Relaxed crystal structures

MnFe3Ga2 (C2/c), relaxed in r2SCAN:
{"group": "C2/c", "cell": {"a": 10.33, "b": 8.205, "c": 8.781, "beta": 125.88}, "sites": [["Mn", "8f", 0.2035, 0.1272, 0.0822], ["Fe", "8f", 0.038, 0.3799, 0.9096], ["Fe", "8f", 0.0505, 0.1306, 0.4139], ["Fe", "8f", 0.2001, 0.3781, 0.5753], ["Ga", "8f", 0.1202, 0.1202, 0.7419], ["Ga", "8f", 0.1258, 0.3704, 0.248]]}

Zr2Fe3Ir (R-3m), relaxed in r2SCAN:
{"group": "R-3m", "cell": {"a": 5.026, "c": 12.774}, "sites": [["Zr", "6c", 0, 0, 0.376], ["Fe", "9d", 0.5, 0, 0.5], ["Ir", "3a", 0, 0, 0]]}

Ti2MnFe3 (P63/mmc), relaxed in r2SCAN:
{"group": "P6_3/mmc", "cell": {"a": 4.817, "c": 8.075}, "sites": [["Ti", "4f", "1/3", "2/3", 0.0634], ["Mn", "2a", 0, 0, 0], ["Fe", "6h", 0.8308, 0.6616, 0.25]]}

Ti2Fe3Ir (P63/mmc), relaxed in r2SCAN:
{"group": "P6_3/mmc", "cell": {"a": 4.843, "c": 8.204}, "sites": [["Ti", "4f", "1/3", "2/3", 0.0578], ["Ir", "2a", 0, 0, 0], ["Fe", "6h", 0.8288, 0.6576, 0.25]]}

Fe3ZnB2 (C2/m), relaxed in r2SCAN:
{"group": "C2/m", "cell": {"a": 9.524, "b": 2.901, "c": 8.493, "beta": 99.87}, "sites": [["Fe", "4i", 0.0081, 0, 0.2867], ["Fe", "4i", 0.1412, 0, 0.0089], ["Fe", "4i", 0.2826, 0, 0.751], ["Zn", "4i", 0.3623, 0, 0.4707], ["B", "4i", 0.3501, 0, 0.1862], ["B", "4i", 0.4879, 0, 0.8926]]}

Fe3GaSi2 (P212121), relaxed in r2SCAN:
{"group": "P2_12_12_1", "cell": {"a": 13.644, "b": 4.524, "c": 4.525}, "sites": [["Fe", "4a", 0.0434, 0.1507, 0.1306], ["Fe", "4a", 0.3798, 0.1148, 0.1267], ["Fe", "4a", 0.7132, 0.147, 0.1598], ["Si", "4a", 0.2821, 0.8401, 0.8231], ["Ga", "4a", 0.6169, 0.8387, 0.8623], ["Si", "4a", 0.9475, 0.8603, 0.8478]]}
